Relaxed structures from a DFT study of an SnS-type monolayer of GeS; at -2% strain along the zigzag axis with the other axis held

They can include metastable forms, forms that only their symmetry keeps from distorting, and reference structures, such as a clean host or a free molecule. Many lattices were held, and may come from another functional.

A free-standing sheet (2 Ge and 2 S atoms), relaxed in r2SCAN+rVV10:
4
Lattice="4.596 0 0 0 3.4642 0 0 0 17" pbc="T T F"
S 0.209 0 7.351
Ge 2.507 1.732 7.369
Ge 0.209 0 9.631
S 2.507 1.732 9.649

A free-standing sheet (2 Ge and 2 S atoms), relaxed in r2SCAN+rVV10:
4
Lattice="4.596 0 0 0 3.4642 0 0 0 17" pbc="T T F"
Ge 2.847 1.733 7.17
S 4.465 0 7.475
S 2.167 1.732 9.484
Ge 0.548 3.463 9.789

A free-standing sheet (2 Ge and 2 S atoms), relaxed in r2SCAN+rVV10:
4
Lattice="4.596 0 0 0 3.4642 0 0 0 17" pbc="T T F"
Ge 1.888 1.732 7.12
S 0.251 0 7.525
S 2.465 1.732 9.475
Ge 0.828 0 9.88

A free-standing sheet (2 Ge and 2 S atoms), relaxed in r2SCAN+rVV10:
4
Lattice="4.596 0 0 0 3.4642 0 0 0 17" pbc="T T F"
Ge 2.507 1.875 7.346
S 0.209 3.322 7.386
S 2.507 1.589 9.614
Ge 0.209 0.143 9.654

A free-standing sheet (2 Ge and 2 S atoms), relaxed in r2SCAN+rVV10 while held at one point of the path of reversal:
4
Lattice="4.596 0 0 0 3.4642 0 0 0 17" pbc="T T F"
Ge 1.888 1.732 7.099
S 0.251 0.001 7.504
S 2.464 1.732 9.454
Ge 0.828 3.463 9.859

A free-standing sheet (2 Ge and 2 S atoms), relaxed in r2SCAN:
4
Lattice="4.6901 0 0 0 3.4646 0 0 0 17" pbc="T T F"
S 0.213 0 7.359
Ge 2.558 1.732 7.376
Ge 0.213 0 9.624
S 2.558 1.732 9.641

A free-standing sheet (2 Ge and 2 S atoms), relaxed in r2SCAN:
4
Lattice="4.6901 0 0 0 3.4646 0 0 0 17" pbc="T T F"
Ge 2.923 1.733 7.171
S 4.539 0 7.483
S 2.194 1.732 9.476
Ge 0.578 3.464 9.788

A free-standing sheet (2 Ge and 2 S atoms), relaxed in r2SCAN:
4
Lattice="4.6901 0 0 0 3.4646 0 0 0 17" pbc="T T F"
Ge 1.911 1.732 7.122
S 0.276 0 7.519
S 2.495 1.732 9.481
Ge 0.861 0 9.878

A free-standing sheet (2 Ge and 2 S atoms), relaxed in r2SCAN:
4
Lattice="4.6901 0 0 0 3.4646 0 0 0 17" pbc="T T F"
Ge 2.558 1.906 7.36
S 0.213 3.291 7.391
Ge 0.213 0.173 9.64
S 2.558 1.559 9.609

A free-standing sheet (2 Ge and 2 S atoms), relaxed in r2SCAN while held at one point of the path of reversal:
4
Lattice="4.6901 0 0 0 3.4646 0 0 0 17" pbc="T T F"
Ge 1.91 1.733 7.101
S 0.276 0.001 7.499
S 2.495 1.732 9.46
Ge 0.861 3.464 9.858

A free-standing sheet (2 Ge and 2 S atoms), relaxed in PBEsol:
4
Lattice="4.0314 0 0 0 3.6614 0 0 0 17" pbc="T T F"
S 0.183 0 7.318
Ge 2.199 1.831 7.335
Ge 0.183 0 9.665
S 2.199 1.831 9.682

A free-standing sheet (2 Ge and 2 S atoms), relaxed in PBEsol:
4
Lattice="4.0314 0 0 0 3.6614 0 0 0 17" pbc="T T F"
S 0.013 0 7.34
Ge 2.368 1.83 7.26
S 2.03 1.831 9.618
Ge 0.353 0 9.699

A free-standing sheet (2 Ge and 2 S atoms), relaxed in PBEsol:
4
Lattice="4.0314 0 0 0 3.6614 0 0 0 17" pbc="T T F"
S 0.207 0 7.33
Ge 2.032 1.831 7.31
Ge 0.351 0 9.69
S 2.175 1.831 9.67

A free-standing sheet (2 Ge and 2 S atoms), relaxed in PBEsol:
4
Lattice="4.0314 0 0 0 3.6614 0 0 0 17" pbc="T T F"
Ge 2.199 1.884 7.332
S 0.183 3.608 7.321
Ge 0.183 0.053 9.668
S 2.199 1.778 9.679

A free-standing sheet (2 Ge and 2 S atoms), relaxed in PBEsol while held at one point of the path of reversal:
4
Lattice="4.0314 0 0 0 3.6614 0 0 0 17" pbc="T T F"
S 0.207 0.001 7.31
Ge 2.032 1.83 7.288
S 2.175 1.832 9.649
Ge 0.351 3.66 9.67

A free-standing sheet (2 Ge and 2 S atoms), relaxed in LDA:
4
Lattice="3.9646 0 0 0 3.6406 0 0 0 17" pbc="T T F"
S 0.024 0 7.339
Ge 2.318 1.82 7.268
S 2.007 1.82 9.619
Ge 0.337 0 9.69

A free-standing sheet (2 Ge and 2 S atoms), relaxed in LDA:
4
Lattice="3.9646 0 0 0 3.6406 0 0 0 17" pbc="T T F"
S 0.185 0 7.326
Ge 2.123 1.82 7.333
Ge 0.219 0 9.667
S 2.158 1.82 9.674

A free-standing sheet (2 Ge and 2 S atoms), relaxed in LDA:
4
Lattice="3.9646 0 0 0 3.6406 0 0 0 17" pbc="T T F"
Ge 2.162 1.875 7.331
S 0.18 3.586 7.329
Ge 0.18 0.054 9.669
S 2.162 1.766 9.671

A free-standing sheet (2 Ge and 2 S atoms), relaxed in LDA while held at one point of the path of reversal:
4
Lattice="3.9646 0 0 0 3.6406 0 0 0 17" pbc="T T F"
Ge 2.164 1.875 7.319
S 0.18 3.586 7.317
Ge 0.179 0.054 9.657
S 2.163 1.766 9.66
